Relaxed structures: Cmcm SrSn(010) on Fm-3m TiN(100)

5 cells of SrSn(010) on 13 of TiN(100), with [101] along [01-3]; the film is strained by +3.4% and −1.3% in the plane and −0.3% along its normal. The learned potential PET-MAD placed the film on the substrate, for up to three pairs of terminations. DFT then relaxed up to 6 Å on each side of the interface, with the rest of the substrate held and the rest of the film rigid, and the same atoms of each slab alone.

The interface (78 N, 20 Sn, 20 Sr and 78 Ti atoms), relaxed in r2SCAN+rVV10:
196
Lattice="2.9929 5.9858 0 -14.9645 8.9787 0 0 0 35.84" pbc="T T F"
N 0.001 0 6.721
N -2.991 2.993 6.721
N 0.001 2.993 6.721
N -8.977 5.985 6.721
N -5.984 5.985 6.721
N -2.992 5.985 6.721
N 0.001 5.985 6.721
N -11.97 8.978 6.721
N -8.977 8.978 6.721
N -5.984 8.978 6.721
N -2.991 8.978 6.721
N -11.97 11.971 6.721
N -8.977 11.971 6.721
Ti -1.496 1.494 6.904
Ti -4.489 4.487 6.904
Ti -1.496 4.487 6.904
Ti 1.497 4.487 6.904
Ti -10.475 7.48 6.904
Ti -7.482 7.48 6.904
Ti -4.489 7.48 6.904
Ti -1.496 7.48 6.904
Ti -13.468 10.473 6.904
Ti -10.475 10.473 6.904
Ti -7.482 10.473 6.904
Ti -4.489 10.473 6.904
Ti -10.475 13.466 6.904
N -1.497 1.495 8.885
Ti -2.995 2.991 8.905
Ti -0.002 2.991 8.905
N -4.49 4.488 8.885
N -1.497 4.488 8.885
N 1.496 4.488 8.885
Ti -8.981 5.984 8.905
Ti -5.988 5.984 8.905
Ti -2.995 5.984 8.905
Ti -0.002 5.984 8.905
Ti 2.991 5.984 8.905
N -10.475 7.481 8.885
N -7.482 7.481 8.885
N -4.49 7.481 8.885
N -1.497 7.481 8.885
Ti -11.974 8.977 8.905
Ti -8.981 8.977 8.905
Ti -5.988 8.977 8.905
Ti -2.995 8.977 8.905
N -13.468 10.473 8.885
N -10.475 10.473 8.885
N -7.482 10.473 8.885
N -4.49 10.473 8.885
Ti -11.974 11.97 8.905
Ti -8.981 11.97 8.905
N -10.475 13.466 8.885
Ti -1.499 1.496 10.985
N -2.993 2.992 11.014
N -0.001 2.992 11.014
Ti -4.492 4.489 10.985
Ti -1.499 4.489 10.985
Ti 1.494 4.489 10.985
N -8.979 5.984 11.014
N -5.986 5.984 11.014
N -2.993 5.984 11.014
N 0 5.984 11.014
N 2.992 5.984 11.014
Ti -10.478 7.482 10.985
Ti -7.485 7.482 10.985
Ti -4.492 7.482 10.985
Ti -1.499 7.482 10.985
N -11.972 8.977 11.014
N -8.979 8.977 11.014
N -5.986 8.977 11.014
N -2.993 8.977 11.014
Ti -13.471 10.475 10.985
Ti -10.478 10.475 10.985
Ti -7.485 10.475 10.985
Ti -4.492 10.475 10.985
N -11.972 11.97 11.014
N -8.979 11.97 11.014
Ti -10.478 13.468 10.985
Ti 0.004 0.005 13.132
N -1.498 1.494 13.096
Ti -2.987 2.992 13.139
Ti -0.008 2.993 13.142
N -4.491 4.49 13.091
N -1.499 4.49 13.095
N 1.494 4.488 13.081
Ti -8.972 5.988 13.135
Ti -5.989 5.985 13.143
Ti -3.005 5.984 13.132
Ti -0.001 5.981 13.133
N -10.476 7.482 13.096
N -7.485 7.481 13.09
N -4.491 7.484 13.088
N -1.498 7.482 13.076
Ti -11.969 8.977 13.143
Ti -8.989 8.978 13.138
Ti -5.989 8.969 13.131
Ti -2.993 8.989 13.132
N -13.47 10.475 13.088
N -10.477 10.477 13.094
N -7.484 10.475 13.075
N -4.492 10.473 13.091
Ti -11.979 11.965 13.129
Ti -8.98 11.978 13.134
N -10.477 13.468 13.083
Ti -1.489 1.504 15.223
N -2.993 2.994 15.236
Ti -7.464 4.493 15.208
Ti -4.491 4.5 15.209
Ti -1.506 4.476 15.221
Ti 1.471 4.491 15.183
N -8.98 5.981 15.216
N -2.995 5.991 15.207
N -0.004 5.986 15.23
N 2.991 5.981 15.208
Ti -10.472 7.494 15.225
Ti -7.489 7.469 15.208
Ti -4.512 7.48 15.2
Ti -1.484 7.485 15.171
N -8.982 8.979 15.23
N -5.991 8.98 15.213
N -2.992 8.977 15.215
Ti -13.473 10.473 15.201
Ti -10.489 10.467 15.218
Ti -7.494 10.477 15.169
N -11.975 11.976 15.202
N -8.979 11.972 15.231
Ti -10.452 13.469 15.188
N -0.006 2.99 15.255
N -5.988 5.986 15.269
N -11.971 8.981 15.26
Ti -12.015 11.995 17.145
Ti -3.01 2.949 17.23
Ti -8.969 5.928 17.175
Ti -3.01 6.043 17.157
Ti -0.022 5.977 17.207
Ti -8.967 9.032 17.214
Ti -6.033 8.969 17.172
Ti -2.949 8.979 17.176
Ti -8.957 11.978 17.208
Ti -11.936 14.932 17.159
Ti 0.008 3.016 17.287
N 1.505 4.5 17.337
Ti -5.987 5.99 17.333
N -1.504 7.48 17.289
Ti -11.984 8.966 17.3
N -7.48 10.474 17.283
N -4.467 4.493 17.409
N -7.51 7.486 17.407
N -4.482 7.515 17.409
N -4.501 10.441 17.429
N -13.472 10.477 17.377
N -10.488 10.51 17.449
N -10.491 13.45 17.356
N -1.488 1.466 17.459
N -1.529 4.512 17.451
N -10.446 7.467 17.457
Sr -1.018 0.814 20.085
Sr -2.606 4.806 20.051
Sr -9.393 7.341 20.05
Sr -4.497 9.112 20.064
Sr -10.969 11.378 20.077
Sn -1.245 7.898 20.645
Sn -7.765 10.27 20.642
Sn 0.649 3.687 20.701
Sn -5.987 6.097 20.717
Sn -12.635 8.497 20.704
Sn -5.093 3.997 22.604
Sn -0.318 5.795 22.599
Sn -6.897 8.191 22.598
Sn -13.475 10.582 22.626
Sn -8.69 12.373 22.602
Sr -8.389 5.198 23.245
Sr -3.603 6.991 23.239
Sr -11.981 13.575 23.226
Sr -1.807 2.802 23.293
Sr -10.188 9.381 23.29
Sr -5.1 3.997 26.015
Sr -0.311 5.793 26.015
Sr -6.895 8.188 26.015
Sr -13.48 10.582 26.015
Sr -8.691 12.377 26.015
Sn -1.807 2.802 26.716
Sn -8.391 5.196 26.716
Sn -3.603 6.992 26.716
Sn -10.187 9.386 26.716
Sn -11.983 13.576 26.716
Sn -0.909 0.705 28.663
Sn -2.705 4.895 28.663
Sn -9.289 7.289 28.663
Sn -4.501 9.085 28.663
Sn -11.085 11.48 28.663
Sr 0.59 3.697 29.165
Sr -5.995 6.091 29.165
Sr -1.206 7.887 29.165
Sr -12.579 8.486 29.165
Sr -7.791 10.281 29.165

The strained slab of Cmcm SrSn(010) alone (20 Sn and 20 Sr atoms), relaxed in r2SCAN+rVV10:
40
Lattice="2.9929 5.9858 0 -14.9645 8.9787 0 0 0 22.4" pbc="T T F"
Sr -0.913 0.711 6.67
Sr -2.709 4.901 6.67
Sr -9.293 7.296 6.67
Sr -4.505 9.091 6.67
Sr -11.089 11.486 6.67
Sn 0.583 3.704 7.204
Sn -6.002 6.099 7.204
Sn -1.213 7.894 7.204
Sn -12.586 8.493 7.204
Sn -7.797 10.289 7.204
Sn -5.103 4.003 9.123
Sn -0.315 5.799 9.123
Sn -6.899 8.193 9.123
Sn -13.484 10.588 9.123
Sn -8.695 12.383 9.123
Sr -1.811 2.806 9.823
Sr -8.395 5.2 9.823
Sr -3.607 6.996 9.823
Sr -10.191 9.39 9.823
Sr -11.987 13.58 9.823
Sr -5.102 3.999 12.559
Sr -0.314 5.795 12.559
Sr -6.898 8.19 12.559
Sr -13.482 10.584 12.559
Sr -8.694 12.38 12.559
Sn -1.81 2.804 13.259
Sn -8.394 5.198 13.259
Sn -3.606 6.994 13.259
Sn -10.19 9.388 13.259
Sn -11.986 13.578 13.259
Sn -0.912 0.707 15.207
Sn -2.708 4.897 15.207
Sn -9.292 7.292 15.207
Sn -4.503 9.087 15.207
Sn -11.088 11.482 15.207
Sr 0.587 3.699 15.709
Sr -5.998 6.093 15.709
Sr -1.209 7.889 15.709
Sr -12.582 8.488 15.709
Sr -7.793 10.283 15.709
